Relaxed point defects in Rb2P3 (Fmmm)

Each is one defect in a periodic cell, named by the atoms that it adds and removes. Nearby atoms may have rearranged, and its site needn't be the most stable one. Unless it was free, the lattice is the bulk crystal's, which may come from another functional.

P in place of one Rb atom (P31Rb19, charge +1, atomic moments summing to 0.5 μB), loosely relaxed in r2SCAN+rVV10:
50
Lattice="-8.9286 -4.8045 -7.2667 -8.9286 -4.8045 7.2667 -4.4643 9.609 -7.2667" pbc="T T T"
Rb -11.173 2.405 -10.973
Rb -15.633 2.294 -10.864
P -13.366 4.737 -9.464
P -10.607 -0.539 -8.481
P -11.508 4.766 -8.381
P -15.994 0.007 -8.31
P -10.18 -2.478 -7.452
Rb -13.343 2.017 -7.294
Rb -8.869 2.817 -7.305
Rb -8.9 6.849 -7.319
Rb -13.582 -1.98 -7.115
P -10.732 -0.484 -6.278
P -19.722 0.023 -6.2
P -16.011 0.066 -6.154
P -7.088 0.098 -6.246
P -11.509 4.769 -6.228
P -6.282 4.826 -6.231
P -11.57 -4.893 -5.974
P -8.971 0.027 -5.199
P -13.379 4.75 -5.165
P -13.51 -4.809 -5.076
P -17.879 0.022 -5.093
P -4.428 4.812 -5.147
Rb -6.829 -2.433 -3.787
Rb -11.086 -2.469 -3.592
Rb -15.651 -2.304 -3.608
Rb -11.142 2.404 -3.622
Rb -15.639 2.47 -3.635
Rb -6.646 2.471 -3.634
P -17.805 -4.63 -2.258
P -13.353 0.034 -2.201
P -8.917 4.751 -2.14
P -4.249 0.217 -2.047
P -10.759 -4.87 -1.122
P -15.974 -4.819 -1.106
P -11.502 0.027 -1.108
P -15.207 0.087 -1.111
P -6.207 0.084 -1.088
P -10.775 4.778 -1.067
P -2.472 0.423 -0.833
Rb -13.369 -2.694 -0.066
Rb -8.931 -2.14 -0.066
Rb -13.422 -6.911 -0.033
Rb -8.932 2.117 0.042
Rb -13.369 2.826 0.011
P -10.767 -4.878 1.014
P -6.332 -0.115 1.019
P -11.504 0.002 1.034
Rb -11.095 -2.461 3.426
Rb -6.865 -2.495 3.78

P in place of one Rb atom (P31Rb19, charge -1, atomic moments summing to 0.4 μB), relaxed in r2SCAN+rVV10:
50
Lattice="-8.9286 -4.8045 -7.2667 -8.9286 -4.8045 7.2667 -4.4643 9.609 -7.2667" pbc="T T T"
Rb -15.621 2.33 -10.897
Rb -11.231 2.404 -10.917
P -13.465 4.634 -9.384
P -16.015 -0.096 -8.357
P -10.814 -0.007 -8.377
P -11.609 4.718 -8.324
Rb -8.957 2.705 -7.359
Rb -8.997 6.807 -7.389
Rb -8.897 -2.712 -7.223
Rb -13.461 2.034 -7.178
Rb -13.376 -1.993 -7.092
P -7.077 0.012 -6.263
P -6.326 4.835 -6.284
P -11.535 -4.666 -6.173
P -19.741 -0.049 -6.216
P -16.059 -0.043 -6.205
P -10.766 0.019 -6.224
P -11.593 4.708 -6.18
P -8.909 0.059 -5.155
P -4.482 4.744 -5.18
P -13.34 -5.054 -5.106
P -17.904 -0.205 -5.124
Rb -15.6 -2.504 -3.701
Rb -11.175 2.374 -3.659
Rb -6.742 2.406 -3.733
Rb -10.865 -2.435 -3.63
Rb -15.912 2.342 -3.627
P -5.721 -1.146 -2.782
P -13.39 -0.013 -2.252
P -17.904 -4.836 -2.232
P -4.397 0.503 -2.197
P -8.94 4.857 -2.179
P -15.242 -0.098 -1.161
P -6.336 0.186 -1.172
P -16.049 -4.795 -1.139
P -11.549 -0.102 -1.14
P -2.608 -0.139 -1.067
P -10.795 4.701 -1.098
P -10.844 -4.872 -1.021
Rb -13.401 -2.763 -0.05
Rb -8.886 -2.166 -0.11
Rb -8.965 2.042 -0.059
Rb -13.42 2.692 -0.082
Rb -13.485 -6.954 0.143
P -11.556 0.024 1.003
P -6.261 -0.027 1.007
P -10.832 -4.853 1.132
P -8.964 -4.795 2.208
Rb -6.704 -2.45 3.624
Rb -11.064 -2.329 3.564

P in place of one Rb atom (P31Rb19, charge -3, atomic moments summing to 0.5 μB), loosely relaxed in r2SCAN+rVV10:
50
Lattice="-8.9286 -4.8045 -7.2667 -8.9286 -4.8045 7.2667 -4.4643 9.609 -7.2667" pbc="T T T"
Rb -11.059 2.558 -11.007
Rb -15.558 2.364 -10.923
P -15.836 0.097 -8.373
P -10.745 0.184 -8.366
P -11.541 4.884 -8.342
Rb -13.297 -2.096 -7.283
Rb -13.328 2.114 -7.265
Rb -8.905 2.78 -7.29
Rb -8.942 6.883 -7.271
P -8.777 -3.508 -7.233
P -11.592 -4.855 -6.202
P -7.069 0.007 -6.21
P -15.832 0.095 -6.176
P -10.744 0.054 -6.218
P -20.597 0.246 -6.158
P -6.256 4.718 -6.2
P -11.544 4.842 -6.195
P -13.477 -4.853 -5.15
P -8.905 0.213 -5.121
P -4.401 4.733 -5.1
P -17.536 -0.112 -4.955
Rb -10.894 -2.447 -3.891
Rb -6.686 -2.384 -3.743
Rb -15.517 -2.425 -3.65
Rb -15.56 2.364 -3.62
Rb -6.601 2.379 -3.641
Rb -11.078 2.562 -3.536
P -8.614 4.699 -2.325
P -8.93 -4.802 -2.159
P -17.816 -4.739 -2.166
P -13.327 -0.073 -2.185
P -4.54 -0.045 -2.136
P -10.794 -4.803 -1.082
P -15.976 -4.663 -1.073
P -15.178 -0.089 -1.08
P -2.659 -0.051 -1.076
P -11.485 -0.035 -1.082
P -6.426 0.026 -1.084
P -11.681 5.081 -1.094
Rb -13.685 -7.252 -0.003
Rb -13.348 -2.772 0.004
Rb -8.943 -2.08 -0.006
Rb -9.069 2.384 -0.009
Rb -13.527 2.614 -0.009
P -10.798 -4.845 1.064
P -11.482 -0.031 1.074
P -6.43 0.031 1.061
P -8.939 -4.749 2.147
Rb -6.671 -2.382 3.739
Rb -10.938 -2.441 3.87

One Rb vacancy (P72Rb47, charge -1), relaxed in r2SCAN+rVV10:
119
Lattice="0 -14.4136 7.2667 -8.9286 0 -14.5335 8.9286 0 -14.5335" pbc="T T T"
P -0.001 -9.63 -23.978
P -0.013 -0.099 -23.925
P 1.836 -0.056 -22.848
P -1.861 -0.044 -22.836
Rb -0.016 -6.879 -21.843
Rb 0.062 -12.295 -21.674
Rb -0.021 -2.731 -21.73
P -1.851 -9.566 -20.737
P 1.843 -9.554 -20.725
P -2.641 -4.811 -20.717
P 2.614 -4.807 -20.719
P -1.869 0 -20.686
P 1.835 -0.041 -20.703
P -0.004 -9.513 -19.645
Rb -2.019 -12.015 -18.155
Rb -2.226 -7.204 -18.164
Rb 2.243 -7.243 -18.157
Rb -2.236 -2.402 -18.155
Rb 2.238 -2.395 -18.149
P -4.448 -9.623 -16.703
P 4.477 -9.519 -16.663
P 0.02 -4.809 -16.689
P -2.598 -9.614 -15.609
P 2.628 -9.561 -15.586
P -1.835 -4.819 -15.604
P 1.869 -4.803 -15.594
P -6.307 -0.037 -15.606
Rb 4.404 -12.301 -14.632
Rb 0.058 -11.729 -14.63
Rb -4.449 -2.731 -14.58
Rb -4.452 -12.333 -14.541
Rb 0.015 -7.526 -14.527
Rb -4.453 -6.906 -14.534
Rb 4.484 -6.886 -14.466
Rb 4.477 -2.704 -14.517
Rb 0.006 -2.091 -14.534
P -6.302 -9.62 -13.461
P -2.596 -9.618 -13.462
P -7.063 -4.811 -13.457
P -1.845 -4.817 -13.456
P -6.308 -0.059 -13.46
P -2.611 -0.047 -13.473
P 2.626 -9.58 -13.44
P 6.332 -9.617 -13.421
P 1.86 -4.798 -13.446
P 7.091 -4.794 -13.449
P 2.627 0 -13.438
P -4.449 -9.611 -12.371
P 0.004 -4.807 -12.361
P -4.459 -0.1 -12.383
P -0.01 -14.393 -12.327
P 4.472 -9.636 -12.332
Rb -6.696 -12.011 -10.873
Rb -2.238 -12.013 -10.891
Rb 2.233 -12.017 -10.906
Rb 6.7 -12.011 -10.887
Rb -6.691 -7.215 -10.899
Rb -2.231 -7.219 -10.891
Rb 2.225 -7.224 -10.884
Rb 6.7 -7.212 -10.89
Rb -6.7 -2.369 -10.889
Rb -2.238 -2.41 -10.899
Rb 2.228 -2.391 -10.891
Rb 6.699 -2.404 -10.884
P -4.461 -14.393 -9.447
P 4.481 -14.412 -9.408
P -0.02 -9.618 -9.411
P -4.465 -4.81 -9.425
P 4.441 -4.801 -9.424
P -2.601 -14.411 -8.357
P 7.068 -9.612 -8.354
P 2.627 -14.403 -8.32
P 6.335 -14.404 -8.319
P -7.084 -9.572 -8.338
P -1.872 -9.624 -8.32
P 1.835 -9.629 -8.323
P -6.316 -4.804 -8.333
P -2.611 -4.808 -8.336
P 2.587 -4.806 -8.334
P 6.29 -4.801 -8.331
Rb -4.467 -7.52 -7.257
Rb 4.448 -7.526 -7.271
Rb -0.015 -6.912 -7.252
Rb -0.014 -2.702 -7.27
Rb -4.469 -2.089 -7.264
Rb -0.016 -12.339 -7.242
Rb 4.479 -11.69 -7.239
Rb 4.445 -2.089 -7.245
Rb -4.526 -11.729 -7.141
P 6.33 -14.41 -6.172
P -1.867 -9.616 -6.173
P 1.834 -9.616 -6.175
P -2.61 -4.802 -6.187
P 2.584 -4.813 -6.185
P 4.48 -14.403 -5.078
P -0.017 -9.627 -5.08
P -4.463 -4.798 -5.096
P 4.437 -4.814 -5.093
P -0.018 0.001 -5.107
Rb -2.444 -12.015 -3.624
Rb 2.232 -12.012 -3.625
Rb -2.239 -7.203 -3.619
Rb 2.227 -7.224 -3.625
Rb -2.231 -2.393 -3.626
Rb 2.224 -2.39 -3.634
P -0.016 -14.397 -2.17
P 0.004 -4.804 -2.16
P -1.867 -14.409 -1.077
P 1.836 -14.412 -1.076
P 2.628 -9.611 -1.076
P -1.845 -4.798 -1.064
P 1.858 -4.817 -1.072
P -2.606 -9.571 -1.038
Rb -0.012 -11.689 -0.006
Rb 0.006 -7.521 0.015
Rb 0.012 -2.088 0.007
P -1.872 -14.401 1.07
P 1.836 -14.399 1.072
P 0.016 -4.803 2.172
